Relaxed surfaces of YZrN2 (R-3m)

Miller indices refer to the conventional cell with roughly a = 3.3 Å, c = 16.3 Å. A slab's termination, or an adsorbate's site, needn't be the most stable one. Unless it was free, the lattice is the bulk crystal's, which may come from another functional.

A (10-17) slab (28 N, 14 Y and 14 Zr atoms), relaxed in r2SCAN:
56
Lattice="6.6514 0 0 -1.6629 8.6784 0 0 0 28.0564" pbc="T T F"
Y 4.991 8.312 7.648
N -0.113 6.89 8.304
N 3.44 6.895 8.317
Zr 1.655 5.598 8.706
Zr 4.992 5.405 8.811
N 3.31 3.96 9.014
N 0.029 4.003 9.061
Y 4.976 2.239 9.43
Y 1.669 2.293 9.382
N 0 0.526 9.847
N 3.327 0.605 10.067
Zr 0.036 7.779 10.357
Zr 3.296 7.769 10.36
N 1.667 6.151 10.738
N 4.988 6.119 10.795
Y 0.012 4.434 11.362
Y 3.313 4.432 11.357
N 1.661 2.772 11.773
N 4.991 2.773 11.784
Zr 0.006 1.225 12.151
Zr 3.323 1.258 12.207
N 0 8.369 12.583
N 3.326 8.366 12.577
Y 1.66 6.701 13.12
Y 4.992 6.69 13.135
N 0 5.024 13.662
N 3.327 5.031 13.668
Zr 1.656 3.469 14.034
Zr 4.996 3.465 14.022
N 0 1.909 14.394
N 3.324 1.903 14.388
Y 1.659 0.244 14.921
Y 4.991 0.233 14.937
N 1.662 7.246 15.48
N 4.988 7.243 15.473
Zr 3.329 5.676 15.849
Zr -0.006 5.709 15.905
N 1.66 4.161 16.273
N 4.99 4.162 16.283
Y -0.012 2.5 16.694
Y 3.338 2.502 16.699
N 1.664 0.815 17.262
N 4.984 0.783 17.319
Zr 1.693 7.843 17.696
Zr 4.953 7.833 17.7
N 3.324 6.329 17.989
N 0 6.408 18.21
Y 1.675 4.694 18.626
Y 4.982 4.641 18.675
N -0.029 2.93 18.995
N 3.342 2.974 19.042
Zr 1.659 1.529 19.245
Zr 4.997 1.336 19.35
N 3.211 0.039 19.74
N 0.113 0.044 19.752
Y -0.002 7.3 20.408

A (10-17) slab (14 N, 7 Y and 7 Zr atoms), relaxed in r2SCAN with the first 10 atoms held:
28
Lattice="3.3257 0 0 -1.6629 8.6784 0 0 0 27.5197" pbc="T T F"
Zr 1.663 5.454 11.669
N 0 3.909 12.044
Y 1.663 2.23 12.58
N 0 0.552 13.117
Zr 0 7.685 13.491
N 1.663 6.139 13.866
Y 0 4.461 14.403
N 1.663 2.782 14.939
Zr 0 1.237 15.314
N 0 8.369 15.688
N 0 2.283 7.901
Zr 1.663 1.056 8.171
N 1.663 8.069 8.5
Y 0 6.455 8.905
N 1.663 4.8 9.509
Zr 0 3.282 9.718
N 1.663 1.682 10.222
Y 1.663 8.641 10.803
N 0 6.978 11.223
Y 1.663 6.72 16.143
N 0 5.024 16.75
Zr 1.663 3.394 17.13
N 0 1.922 17.586
Y 1.663 0.178 18.107
N 1.663 7.174 18.464
Zr 0 5.675 18.745
N 1.663 4.204 19.291
Y 0 2.697 19.871

A (0001) slab (12 N, 6 Y and 6 Zr atoms), relaxed in r2SCAN:
24
Lattice="3.3257 0 0 0 5.7603 0 0 0 31.7731" pbc="T T F"
Y 0 0.197 7.829
N 1.663 4.937 9.092
N 0 1.831 9.294
Zr 0 3.813 10.268
Zr 1.663 1.009 10.459
N 1.663 2.896 11.645
N 0 5.736 11.687
Y 1.663 4.792 13.126
Y 0 1.932 13.155
N 1.663 0.962 14.618
N 0 3.845 14.615
Zr 0 0 15.887
Zr 1.663 2.88 15.887
N 0 1.915 17.158
N 1.663 4.798 17.155
Y 1.663 0.968 18.647
Y 0 3.829 18.618
N 0 0.025 20.086
N 1.663 2.865 20.128
Zr 1.663 4.752 21.314
Zr 0 1.947 21.505
N 0 3.929 22.479
N 1.663 0.823 22.681
Y 0 5.563 23.945

A (10-11) slab (20 N, 10 Y and 10 Zr atoms), relaxed in r2SCAN:
40
Lattice="5.8171 0 0 1.9014 6.3739 0 0 0 29.4855" pbc="T T F"
Y 2.266 6.295 7.654
N 2.068 0.976 8.473
N 3.118 4.415 8.475
Zr 3.741 2.401 9.11
Zr 4.815 5.498 9.265
N 4.834 0.31 9.617
N 5.589 3.513 9.883
Y 0.891 1.504 10.426
Y 1.851 4.636 10.457
N 2.964 2.578 11.12
N 3.938 5.784 11.184
Zr 3.88 0.59 11.918
Zr 4.816 3.759 11.948
N 5.692 1.778 12.63
N 6.64 4.953 12.649
Y 1.896 2.901 13.314
Y 2.854 6.095 13.306
N 2.973 0.85 14.028
N 3.92 4.036 14.03
Zr 4.81 2.036 14.743
Zr 5.761 5.223 14.743
N 5.7 0.035 15.455
N 6.646 3.221 15.457
Y 1.907 1.171 16.172
Y 2.85 4.35 16.18
N 4.881 5.493 16.836
N 3.928 2.293 16.856
Zr 4.804 0.312 17.538
Zr 5.739 3.481 17.568
N 1.766 4.661 18.302
N 0.839 1.493 18.366
Y 3.853 5.809 19.028
Y 2.912 2.567 19.06
N 4.03 0.559 19.603
N 4.786 3.762 19.868
Zr 6.706 4.948 20.221
Zr 5.879 1.67 20.376
N 1.735 3.095 21.012
N 2.586 6.03 21.01
Y 3.438 4.151 21.832
